Relaxed surfaces of Mn3B (P42/n)

Miller indices refer to the conventional cell with roughly a = 8.8 Å, c = 4.4 Å. A slab's termination, or an adsorbate's site, needn't be the most stable one. Unless it was free, the lattice is the bulk crystal's, which may come from another functional.

A (110) slab with C added as an adsorbate (32 B, 1 C and 96 Mn atoms, net moment 67.8 μB), relaxed in r2SCAN with the first 64 atoms held:
129
Lattice="8.6294 0 0 0 12.3419 0 0 0 25.5197" pbc="T T F"
Mn 4.293 5.14 5.918
Mn 8.608 5.14 5.918
Mn 0.022 11.311 5.918
Mn 4.336 11.311 5.918
Mn 1.112 2.748 6.015
Mn 5.427 2.748 6.015
Mn 3.203 8.919 6.015
Mn 7.518 8.919 6.015
B 2.179 4.619 6.325
B 6.494 4.619 6.325
B 2.136 10.79 6.325
B 6.45 10.79 6.325
Mn 2.304 0.533 6.454
Mn 6.619 0.533 6.454
Mn 2.011 6.704 6.454
Mn 6.325 6.704 6.454
B 0.17 0.919 6.907
B 4.485 0.919 6.907
B 4.144 7.09 6.907
B 8.459 7.09 6.907
Mn 3.312 2.888 7.129
Mn 7.626 2.888 7.129
Mn 1.003 9.059 7.129
Mn 5.318 9.059 7.129
Mn 3.311 5.381 8.105
Mn 7.626 5.381 8.105
Mn 1.004 11.552 8.105
Mn 5.319 11.552 8.105
Mn 1.167 4.329 8.276
Mn 5.482 4.329 8.276
Mn 3.148 10.5 8.276
Mn 7.463 10.5 8.276
Mn 1.229 1.812 8.667
Mn 5.544 1.812 8.667
Mn 3.086 7.983 8.667
Mn 7.401 7.983 8.667
Mn 3.377 0.775 8.757
Mn 7.691 0.775 8.757
Mn 0.938 6.946 8.757
Mn 5.253 6.946 8.757
Mn 3.365 3.29 9.678
Mn 7.68 3.29 9.678
Mn 0.949 9.461 9.678
Mn 5.264 9.461 9.678
B 0.113 5.301 9.966
B 4.427 5.301 9.966
B 4.202 11.472 9.966
B 8.517 11.472 9.966
Mn 2.261 5.605 10.396
Mn 6.576 5.605 10.396
Mn 2.054 11.776 10.396
Mn 6.368 11.776 10.396
B 2.285 1.559 10.641
B 6.6 1.559 10.641
B 2.029 7.73 10.641
B 6.344 7.73 10.641
Mn 1.185 3.42 10.731
Mn 5.5 3.42 10.731
Mn 3.13 9.591 10.731
Mn 7.444 9.591 10.731
Mn 0.113 1.115 10.945
Mn 4.427 1.115 10.945
Mn 4.202 7.286 10.945
Mn 8.517 7.286 10.945
Mn 4.196 5.055 12.076
Mn 8.514 5.053 12.072
Mn 0.109 11.227 12.081
Mn 4.432 11.224 12.073
Mn 3.129 2.747 12.292
Mn 7.443 2.748 12.291
Mn 1.181 8.918 12.307
Mn 5.517 8.919 12.29
B 2.029 4.607 12.386
B 6.345 4.612 12.374
B 2.282 10.79 12.384
B 6.603 10.78 12.38
Mn 2.055 0.567 12.623
Mn 6.369 0.563 12.627
Mn 2.266 6.725 12.632
Mn 6.583 6.734 12.632
B 8.516 0.87 13.048
B 4.431 7.039 13.044
B 4.205 0.874 13.053
B 0.114 7.032 13.064
Mn 0.95 2.88 13.341
Mn 5.261 2.881 13.34
Mn 3.369 9.047 13.291
Mn 7.687 9.052 13.377
Mn 3.387 11.574 14.245
Mn 7.398 4.354 14.349
Mn 0.927 5.389 14.252
Mn 5.262 5.389 14.258
Mn 7.687 11.563 14.281
Mn 3.079 4.357 14.366
Mn 1.214 10.523 14.37
Mn 5.551 10.528 14.353
Mn 7.467 1.839 14.742
Mn 5.481 8.022 14.743
Mn 3.149 1.838 14.75
Mn 1.179 7.995 14.825
Mn 1.001 0.787 14.901
Mn 5.323 0.789 14.921
Mn 3.319 6.96 14.893
Mn 7.617 6.96 14.927
Mn 3.343 9.537 15.728
Mn 1.005 3.281 15.89
Mn 5.322 3.27 15.889
Mn 7.588 9.449 15.97
B 4.146 5.237 16.112
B 8.44 5.25 16.106
B 4.522 11.447 16.088
B 0.181 11.387 16.151
Mn 1.973 5.635 16.553
Mn 6.305 5.616 16.562
Mn 2.323 11.83 16.556
Mn 6.602 11.767 16.599
B 6.464 1.543 16.692
B 2.121 1.56 16.689
B 6.433 7.708 16.728
Mn 3.208 3.418 17.025
Mn 7.525 3.414 17.006
Mn 0.025 1.005 17.106
Mn 4.369 1.032 17.129
Mn 4.319 7.153 17.12
B 2.182 7.664 17.087
Mn 1.201 9.582 17.073
Mn 8.532 7.186 17.202
Mn 5.223 9.541 17.181
C 3.178 8.737 17.503

A (110) slab with C added as an adsorbate (32 B, 1 C and 96 Mn atoms, net moment 65.3 μB), relaxed in r2SCAN with the first 64 atoms held:
129
Lattice="8.6294 0 0 0 12.3419 0 0 0 25.5197" pbc="T T F"
Mn 4.293 5.14 5.918
Mn 8.608 5.14 5.918
Mn 0.022 11.311 5.918
Mn 4.336 11.311 5.918
Mn 1.112 2.748 6.015
Mn 5.427 2.748 6.015
Mn 3.203 8.919 6.015
Mn 7.518 8.919 6.015
B 2.179 4.619 6.325
B 6.494 4.619 6.325
B 2.136 10.79 6.325
B 6.45 10.79 6.325
Mn 2.304 0.533 6.454
Mn 6.619 0.533 6.454
Mn 2.011 6.704 6.454
Mn 6.325 6.704 6.454
B 0.17 0.919 6.907
B 4.485 0.919 6.907
B 4.144 7.09 6.907
B 8.459 7.09 6.907
Mn 3.312 2.888 7.129
Mn 7.626 2.888 7.129
Mn 1.003 9.059 7.129
Mn 5.318 9.059 7.129
Mn 3.311 5.381 8.105
Mn 7.626 5.381 8.105
Mn 1.004 11.552 8.105
Mn 5.319 11.552 8.105
Mn 1.167 4.329 8.276
Mn 5.482 4.329 8.276
Mn 3.148 10.5 8.276
Mn 7.463 10.5 8.276
Mn 1.229 1.812 8.667
Mn 5.544 1.812 8.667
Mn 3.086 7.983 8.667
Mn 7.401 7.983 8.667
Mn 3.377 0.775 8.757
Mn 7.691 0.775 8.757
Mn 0.938 6.946 8.757
Mn 5.253 6.946 8.757
Mn 3.365 3.29 9.678
Mn 7.68 3.29 9.678
Mn 0.949 9.461 9.678
Mn 5.264 9.461 9.678
B 0.113 5.301 9.966
B 4.427 5.301 9.966
B 4.202 11.472 9.966
B 8.517 11.472 9.966
Mn 2.261 5.605 10.396
Mn 6.576 5.605 10.396
Mn 2.054 11.776 10.396
Mn 6.368 11.776 10.396
B 2.285 1.559 10.641
B 6.6 1.559 10.641
B 2.029 7.73 10.641
B 6.344 7.73 10.641
Mn 1.185 3.42 10.731
Mn 5.5 3.42 10.731
Mn 3.13 9.591 10.731
Mn 7.444 9.591 10.731
Mn 0.113 1.115 10.945
Mn 4.427 1.115 10.945
Mn 4.202 7.286 10.945
Mn 8.517 7.286 10.945
Mn 4.203 5.058 12.076
Mn 8.516 5.06 12.078
Mn 0.119 11.222 12.067
Mn 4.421 11.235 12.089
Mn 3.132 2.75 12.295
Mn 7.444 2.75 12.292
Mn 1.187 8.919 12.288
Mn 5.491 8.922 12.291
B 2.029 4.613 12.379
B 6.342 4.612 12.381
B 2.289 10.782 12.366
B 6.594 10.785 12.38
Mn 2.056 0.562 12.625
Mn 6.363 0.571 12.619
Mn 2.258 6.735 12.628
Mn 6.571 6.736 12.625
B 8.517 0.868 13.04
B 4.209 0.867 13.061
B 0.112 7.041 13.055
B 4.419 7.043 13.055
Mn 0.95 2.887 13.343
Mn 5.266 2.882 13.347
Mn 7.676 9.046 13.319
Mn 3.361 9.055 13.35
Mn 7.665 11.577 14.224
Mn 0.935 5.398 14.267
Mn 5.248 5.398 14.269
Mn 1.237 10.523 14.324
Mn 3.368 11.577 14.303
Mn 3.083 4.365 14.355
Mn 7.397 4.359 14.357
Mn 5.542 10.528 14.374
Mn 3.159 1.848 14.749
Mn 7.477 1.844 14.746
Mn 5.469 8.008 14.736
Mn 1.158 8.015 14.76
Mn 0.999 0.814 14.908
Mn 5.348 0.778 14.932
Mn 3.302 6.969 14.923
Mn 7.618 6.951 14.914
Mn 7.606 9.393 15.845
Mn 1.015 3.296 15.892
Mn 5.323 3.269 15.901
Mn 3.294 9.471 15.907
B 0.112 11.435 15.956
B 4.134 5.249 16.117
B 8.45 5.251 16.118
B 4.491 11.426 16.149
Mn 6.32 5.617 16.578
Mn 2.001 5.665 16.576
B 2.122 1.547 16.692
B 6.504 1.522 16.72
B 6.456 7.703 16.692
B 2.168 7.771 16.702
Mn 2.246 11.798 16.65
Mn 6.69 11.79 16.656
Mn 3.202 3.42 17.02
Mn 7.541 3.391 17.001
Mn 5.423 9.583 17.004
Mn 0.066 0.988 17.138
Mn 4.358 1.016 17.129
Mn 4.285 7.203 17.107
Mn 8.573 7.223 17.134
Mn 1.05 9.652 17.08
C 0.312 11.437 17.509

A (110) slab with O added as an adsorbate (32 B, 96 Mn and 1 O atoms, net moment 66.6 μB), relaxed in r2SCAN with the first 64 atoms held:
129
Lattice="8.6294 0 0 0 12.3419 0 0 0 25.5197" pbc="T T F"
Mn 4.293 5.14 5.918
Mn 8.608 5.14 5.918
Mn 0.022 11.311 5.918
Mn 4.336 11.311 5.918
Mn 1.112 2.748 6.015
Mn 5.427 2.748 6.015
Mn 3.203 8.919 6.015
Mn 7.518 8.919 6.015
B 2.179 4.619 6.325
B 6.494 4.619 6.325
B 2.136 10.79 6.325
B 6.45 10.79 6.325
Mn 2.304 0.533 6.454
Mn 6.619 0.533 6.454
Mn 2.011 6.704 6.454
Mn 6.325 6.704 6.454
B 0.17 0.919 6.907
B 4.485 0.919 6.907
B 4.144 7.09 6.907
B 8.459 7.09 6.907
Mn 3.312 2.888 7.129
Mn 7.626 2.888 7.129
Mn 1.003 9.059 7.129
Mn 5.318 9.059 7.129
Mn 3.311 5.381 8.105
Mn 7.626 5.381 8.105
Mn 1.004 11.552 8.105
Mn 5.319 11.552 8.105
Mn 1.167 4.329 8.276
Mn 5.482 4.329 8.276
Mn 3.148 10.5 8.276
Mn 7.463 10.5 8.276
Mn 1.229 1.812 8.667
Mn 5.544 1.812 8.667
Mn 3.086 7.983 8.667
Mn 7.401 7.983 8.667
Mn 3.377 0.775 8.757
Mn 7.691 0.775 8.757
Mn 0.938 6.946 8.757
Mn 5.253 6.946 8.757
Mn 3.365 3.29 9.678
Mn 7.68 3.29 9.678
Mn 0.949 9.461 9.678
Mn 5.264 9.461 9.678
B 0.113 5.301 9.966
B 4.427 5.301 9.966
B 4.202 11.472 9.966
B 8.517 11.472 9.966
Mn 2.261 5.605 10.396
Mn 6.576 5.605 10.396
Mn 2.054 11.776 10.396
Mn 6.368 11.776 10.396
B 2.285 1.559 10.641
B 6.6 1.559 10.641
B 2.029 7.73 10.641
B 6.344 7.73 10.641
Mn 1.185 3.42 10.731
Mn 5.5 3.42 10.731
Mn 3.13 9.591 10.731
Mn 7.444 9.591 10.731
Mn 0.113 1.115 10.945
Mn 4.427 1.115 10.945
Mn 4.202 7.286 10.945
Mn 8.517 7.286 10.945
Mn 4.205 5.058 12.08
Mn 8.518 5.056 12.072
Mn 0.116 11.227 12.073
Mn 4.428 11.226 12.074
Mn 3.131 2.749 12.289
Mn 7.444 2.752 12.289
Mn 1.191 8.917 12.301
Mn 5.508 8.92 12.29
B 2.029 4.61 12.382
B 6.344 4.614 12.376
B 2.289 10.785 12.378
B 6.605 10.782 12.377
Mn 2.06 0.567 12.625
Mn 6.37 0.567 12.623
Mn 2.264 6.731 12.628
Mn 6.581 6.735 12.627
B 4.208 0.873 13.056
B 8.522 0.874 13.053
B 0.119 7.036 13.063
B 4.421 7.04 13.056
Mn 0.952 2.881 13.339
Mn 5.265 2.883 13.342
Mn 7.689 9.049 13.341
Mn 3.368 9.057 13.343
Mn 7.402 4.359 14.347
Mn 0.938 5.391 14.257
Mn 5.258 5.406 14.271
Mn 5.551 10.538 14.346
Mn 3.387 11.568 14.258
Mn 7.702 11.569 14.256
Mn 3.091 4.358 14.352
Mn 1.237 10.524 14.354
Mn 3.154 1.842 14.745
Mn 7.469 1.842 14.74
Mn 5.492 8.027 14.733
Mn 1.174 8.007 14.808
Mn 1.006 0.794 14.915
Mn 5.323 0.794 14.921
Mn 3.302 6.979 14.928
Mn 7.628 6.96 14.926
Mn 1.004 3.281 15.882
Mn 5.331 3.279 15.891
Mn 3.324 9.482 15.882
Mn 7.619 9.464 15.869
B 4.16 5.238 16.125
B 8.467 5.26 16.107
B 0.187 11.432 16.087
B 4.506 11.43 16.106
Mn 2.317 11.83 16.545
Mn 1.999 5.619 16.553
Mn 6.324 5.61 16.562
Mn 6.627 11.808 16.553
B 2.135 1.567 16.694
B 6.471 1.552 16.702
B 6.496 7.719 16.689
Mn 3.212 3.419 17
Mn 7.537 3.421 17.01
B 2.286 7.761 16.954
Mn 5.434 9.594 17.003
Mn 1.037 9.662 17.031
Mn 0.031 1.03 17.106
Mn 4.36 1.034 17.122
Mn 4.391 7.17 17.059
Mn 8.552 7.169 17.159
O 1.466 8.088 18.062

A (110) slab with O added as an adsorbate (32 B, 96 Mn and 1 O atoms, net moment 67.9 μB), relaxed in r2SCAN with the first 64 atoms held:
129
Lattice="8.6294 0 0 0 12.3419 0 0 0 25.5197" pbc="T T F"
Mn 4.293 5.14 5.918
Mn 8.608 5.14 5.918
Mn 0.022 11.311 5.918
Mn 4.336 11.311 5.918
Mn 1.112 2.748 6.015
Mn 5.427 2.748 6.015
Mn 3.203 8.919 6.015
Mn 7.518 8.919 6.015
B 2.179 4.619 6.325
B 6.494 4.619 6.325
B 2.136 10.79 6.325
B 6.45 10.79 6.325
Mn 2.304 0.533 6.454
Mn 6.619 0.533 6.454
Mn 2.011 6.704 6.454
Mn 6.325 6.704 6.454
B 0.17 0.919 6.907
B 4.485 0.919 6.907
B 4.144 7.09 6.907
B 8.459 7.09 6.907
Mn 3.312 2.888 7.129
Mn 7.626 2.888 7.129
Mn 1.003 9.059 7.129
Mn 5.318 9.059 7.129
Mn 3.311 5.381 8.105
Mn 7.626 5.381 8.105
Mn 1.004 11.552 8.105
Mn 5.319 11.552 8.105
Mn 1.167 4.329 8.276
Mn 5.482 4.329 8.276
Mn 3.148 10.5 8.276
Mn 7.463 10.5 8.276
Mn 1.229 1.812 8.667
Mn 5.544 1.812 8.667
Mn 3.086 7.983 8.667
Mn 7.401 7.983 8.667
Mn 3.377 0.775 8.757
Mn 7.691 0.775 8.757
Mn 0.938 6.946 8.757
Mn 5.253 6.946 8.757
Mn 3.365 3.29 9.678
Mn 7.68 3.29 9.678
Mn 0.949 9.461 9.678
Mn 5.264 9.461 9.678
B 0.113 5.301 9.966
B 4.427 5.301 9.966
B 4.202 11.472 9.966
B 8.517 11.472 9.966
Mn 2.261 5.605 10.396
Mn 6.576 5.605 10.396
Mn 2.054 11.776 10.396
Mn 6.368 11.776 10.396
B 2.285 1.559 10.641
B 6.6 1.559 10.641
B 2.029 7.73 10.641
B 6.344 7.73 10.641
Mn 1.185 3.42 10.731
Mn 5.5 3.42 10.731
Mn 3.13 9.591 10.731
Mn 7.444 9.591 10.731
Mn 0.113 1.115 10.945
Mn 4.427 1.115 10.945
Mn 4.202 7.286 10.945
Mn 8.517 7.286 10.945
Mn 4.198 5.056 12.079
Mn 8.518 5.054 12.076
Mn 0.114 11.226 12.073
Mn 4.425 11.224 12.075
Mn 3.127 2.749 12.293
Mn 7.44 2.748 12.289
Mn 1.191 8.92 12.294
Mn 5.506 8.919 12.289
B 2.03 4.609 12.394
B 6.339 4.61 12.373
B 2.287 10.782 12.38
B 6.601 10.78 12.378
Mn 2.056 0.564 12.625
Mn 6.365 0.565 12.625
Mn 2.253 6.734 12.626
Mn 6.586 6.736 12.631
B 4.425 7.037 13.048
B 4.2 0.869 13.058
B 8.516 0.873 13.051
B 0.118 7.044 13.065
Mn 0.948 2.88 13.342
Mn 5.257 2.88 13.344
Mn 3.368 9.05 13.341
Mn 7.688 9.053 13.341
Mn 7.39 4.353 14.335
Mn 0.923 5.394 14.252
Mn 5.253 5.397 14.267
Mn 5.541 10.535 14.348
Mn 3.378 11.564 14.264
Mn 7.69 11.565 14.255
Mn 3.076 4.358 14.379
Mn 1.227 10.529 14.355
Mn 7.459 1.84 14.741
Mn 5.491 8.023 14.716
Mn 3.146 1.837 14.755
Mn 1.175 8.015 14.792
Mn 0.996 0.791 14.91
Mn 5.313 0.791 14.92
Mn 3.308 6.964 14.913
Mn 7.638 6.962 14.936
Mn 1.007 3.288 15.885
Mn 5.324 3.273 15.895
Mn 3.33 9.463 15.885
Mn 7.613 9.455 15.877
B 4.155 5.227 16.128
B 8.425 5.242 16.078
B 0.164 11.439 16.105
B 4.491 11.42 16.112
Mn 6.618 11.813 16.545
Mn 1.956 5.612 16.551
Mn 6.322 5.589 16.558
Mn 2.306 11.826 16.555
B 6.466 1.549 16.707
B 2.118 1.563 16.693
B 6.48 7.709 16.667
B 2.347 7.772 16.786
Mn 3.214 3.408 17.045
Mn 7.532 3.413 17.009
Mn 4.446 7.175 17.035
Mn 1.074 9.647 16.985
Mn 5.434 9.595 17.015
Mn 0.018 1.032 17.104
Mn 4.36 1.02 17.129
Mn 8.478 7.181 17.215
O 1.737 7.165 17.9

A (110) slab (32 B and 96 Mn atoms, net moment 67.1 μB), relaxed in r2SCAN with the first 64 atoms held:
128
Lattice="8.6294 0 0 0 12.3419 0 0 0 25.5197" pbc="T T F"
Mn 4.293 5.14 5.918
Mn 8.608 5.14 5.918
Mn 0.022 11.311 5.918
Mn 4.336 11.311 5.918
Mn 1.112 2.748 6.015
Mn 5.427 2.748 6.015
Mn 3.203 8.919 6.015
Mn 7.518 8.919 6.015
B 2.179 4.619 6.325
B 6.494 4.619 6.325
B 2.136 10.79 6.325
B 6.45 10.79 6.325
Mn 2.304 0.533 6.454
Mn 6.619 0.533 6.454
Mn 2.011 6.704 6.454
Mn 6.325 6.704 6.454
B 0.17 0.919 6.907
B 4.485 0.919 6.907
B 4.144 7.09 6.907
B 8.459 7.09 6.907
Mn 3.312 2.888 7.129
Mn 7.626 2.888 7.129
Mn 1.003 9.059 7.129
Mn 5.318 9.059 7.129
Mn 3.311 5.381 8.105
Mn 7.626 5.381 8.105
Mn 1.004 11.552 8.105
Mn 5.319 11.552 8.105
Mn 1.167 4.329 8.276
Mn 5.482 4.329 8.276
Mn 3.148 10.5 8.276
Mn 7.463 10.5 8.276
Mn 1.229 1.812 8.667
Mn 5.544 1.812 8.667
Mn 3.086 7.983 8.667
Mn 7.401 7.983 8.667
Mn 3.377 0.775 8.757
Mn 7.691 0.775 8.757
Mn 0.938 6.946 8.757
Mn 5.253 6.946 8.757
Mn 3.365 3.29 9.678
Mn 7.68 3.29 9.678
Mn 0.949 9.461 9.678
Mn 5.264 9.461 9.678
B 0.113 5.301 9.966
B 4.427 5.301 9.966
B 4.202 11.472 9.966
B 8.517 11.472 9.966
Mn 2.261 5.605 10.396
Mn 6.576 5.605 10.396
Mn 2.054 11.776 10.396
Mn 6.368 11.776 10.396
B 2.285 1.559 10.641
B 6.6 1.559 10.641
B 2.029 7.73 10.641
B 6.344 7.73 10.641
Mn 1.185 3.42 10.731
Mn 5.5 3.42 10.731
Mn 3.13 9.591 10.731
Mn 7.444 9.591 10.731
Mn 0.113 1.115 10.945
Mn 4.427 1.115 10.945
Mn 4.202 7.286 10.945
Mn 8.517 7.286 10.945
Mn 4.202 5.057 12.075
Mn 8.516 5.056 12.075
Mn 0.113 11.228 12.075
Mn 4.427 11.227 12.075
Mn 3.128 2.75 12.29
Mn 7.443 2.751 12.291
Mn 1.185 8.921 12.291
Mn 5.5 8.921 12.29
B 2.028 4.612 12.38
B 6.343 4.612 12.38
B 2.287 10.783 12.381
B 6.601 10.783 12.38
Mn 2.054 0.566 12.625
Mn 6.369 0.566 12.624
Mn 2.259 6.737 12.624
Mn 6.576 6.737 12.624
B 4.202 0.871 13.054
B 8.517 0.872 13.055
B 0.112 7.041 13.054
B 4.427 7.041 13.054
Mn 0.948 2.881 13.342
Mn 5.263 2.881 13.342
Mn 3.365 9.052 13.341
Mn 7.68 9.053 13.342
Mn 0.937 5.395 14.262
Mn 5.253 5.394 14.263
Mn 3.379 11.564 14.261
Mn 7.693 11.566 14.262
Mn 3.085 4.358 14.354
Mn 7.4 4.36 14.354
Mn 1.229 10.53 14.353
Mn 5.545 10.53 14.352
Mn 3.147 1.841 14.745
Mn 7.461 1.842 14.745
Mn 1.164 8.013 14.747
Mn 5.481 8.014 14.744
Mn 1 0.791 14.917
Mn 5.316 0.791 14.917
Mn 3.309 6.963 14.911
Mn 7.625 6.963 14.917
Mn 1.003 3.284 15.891
Mn 5.317 3.283 15.89
Mn 3.31 9.457 15.891
Mn 7.623 9.454 15.892
B 4.142 5.251 16.114
B 8.456 5.252 16.113
B 0.172 11.42 16.111
B 4.487 11.423 16.11
Mn 2.009 5.643 16.565
Mn 6.321 5.637 16.567
Mn 2.304 11.813 16.557
Mn 6.618 11.812 16.559
B 2.133 1.555 16.695
B 6.45 1.554 16.697
B 2.185 7.727 16.691
B 6.487 7.723 16.698
Mn 3.203 3.424 17.009
Mn 7.517 3.424 17.005
Mn 1.111 9.596 17.009
Mn 5.423 9.597 17.011
Mn 0.022 1.031 17.106
Mn 4.338 1.031 17.108
Mn 4.293 7.202 17.1
Mn 8.597 7.202 17.11
